Relaxed crystal structures

Si (Fd-3m), relaxed in PBE:
{"group": "Fd-3m", "origin": 2, "cell": {"a": 5.47}, "sites": [["Si", "8a", 0.125, 0.125, 0.125]]}

CrSi2 (P6222), relaxed in PBE:
{"group": "P6_222", "cell": {"a": 4.406, "c": 6.363}, "sites": [["Cr", "3d", 0.5, 0, 0.5], ["Si", "6j", 0.1662, 0.3324, 0.5]]}

LiSi (I41/a), relaxed in PBE:
{"group": "I4_1/a", "origin": 2, "cell": {"a": 9.343, "c": 5.739}, "sites": [["Li", "16f", 0.081, 0.8853, 0.0547], ["Si", "16f", 0.1107, 0.9526, 0.5953]]}

LiSi2B (C2221), relaxed in PBE:
{"group": "C222_1", "cell": {"a": 8.823, "b": 4.972, "c": 4.81}, "sites": [["B", "4a", 0.2341, 0, 0], ["Si", "8c", 0.1357, 0.3336, 0.189], ["Li", "4b", 0, 0.8442, 0.25]]}

LiSi2B (P42/ncm), relaxed in PBE:
{"group": "P4_2/ncm", "origin": 2, "cell": {"a": 4.928, "c": 8.666}, "sites": [["B", "4b", 0.75, 0.25, 0.75], ["Si", "8i", 0.0601, 0.0601, 0.1337], ["Li", "4c", 0, 0, 0.5]]}

MgSi4B2 (Cmcm), relaxed in PBE:
{"group": "Cmcm", "cell": {"a": 3.604, "b": 16.433, "c": 6.789}, "sites": [["Si", "8f", 0, 0.0733, 0.0636], ["B", "8f", 0, 0.6337, 0.0079], ["Si", "4c", 0, 0.708, 0.25], ["Si", "4c", 0, 0.2982, 0.25], ["Mg", "4c", 0, 0.4647, 0.25]]}

VSi2 (P6222), relaxed in PBE:
{"group": "P6_222", "cell": {"a": 4.565, "c": 6.369}, "sites": [["V", "3d", 0.5, 0, 0.5], ["Si", "6j", 0.1629, 0.3258, 0.5]]}

VMnSi4 (P4/mmm), relaxed in PBE:
{"group": "P4/mmm", "cell": {"a": 3.114, "c": 7.571}, "sites": [["V", "1a", 0, 0, 0], ["Mn", "1d", 0.5, 0.5, 0.5], ["Si", "2g", 0, 0, 0.3384], ["Si", "2h", 0.5, 0.5, 0.1662]]}

VMnSi4 (P4/mmm), no spin, relaxed in PBE:
{"group": "P4/mmm", "cell": {"a": 3.111, "c": 7.558}, "sites": [["V", "1a", 0, 0, 0], ["Mn", "1d", 0.5, 0.5, 0.5], ["Si", "2g", 0, 0, 0.3359], ["Si", "2h", 0.5, 0.5, 0.1651]]}

VCr2Si6 (I4/mmm), relaxed in PBE:
{"group": "I4/mmm", "cell": {"a": 3.099, "c": 22.897}, "sites": [["V", "2a", 0, 0, 0], ["Cr", "4e", 0, 0, 0.332], ["Si", "4e", 0, 0, 0.1136], ["Si", "4e", 0, 0, 0.2214], ["Si", "4e", 0, 0, 0.4442]]}

MoCr2Si6 (I4/mmm), no spin, relaxed in PBE:
{"group": "I4/mmm", "cell": {"a": 3.133, "c": 22.932}, "sites": [["Mo", "2a", 0, 0, 0], ["Cr", "4e", 0, 0, 0.3316], ["Si", "4e", 0, 0, 0.1156], ["Si", "4e", 0, 0, 0.2221], ["Si", "4e", 0, 0, 0.442]]}
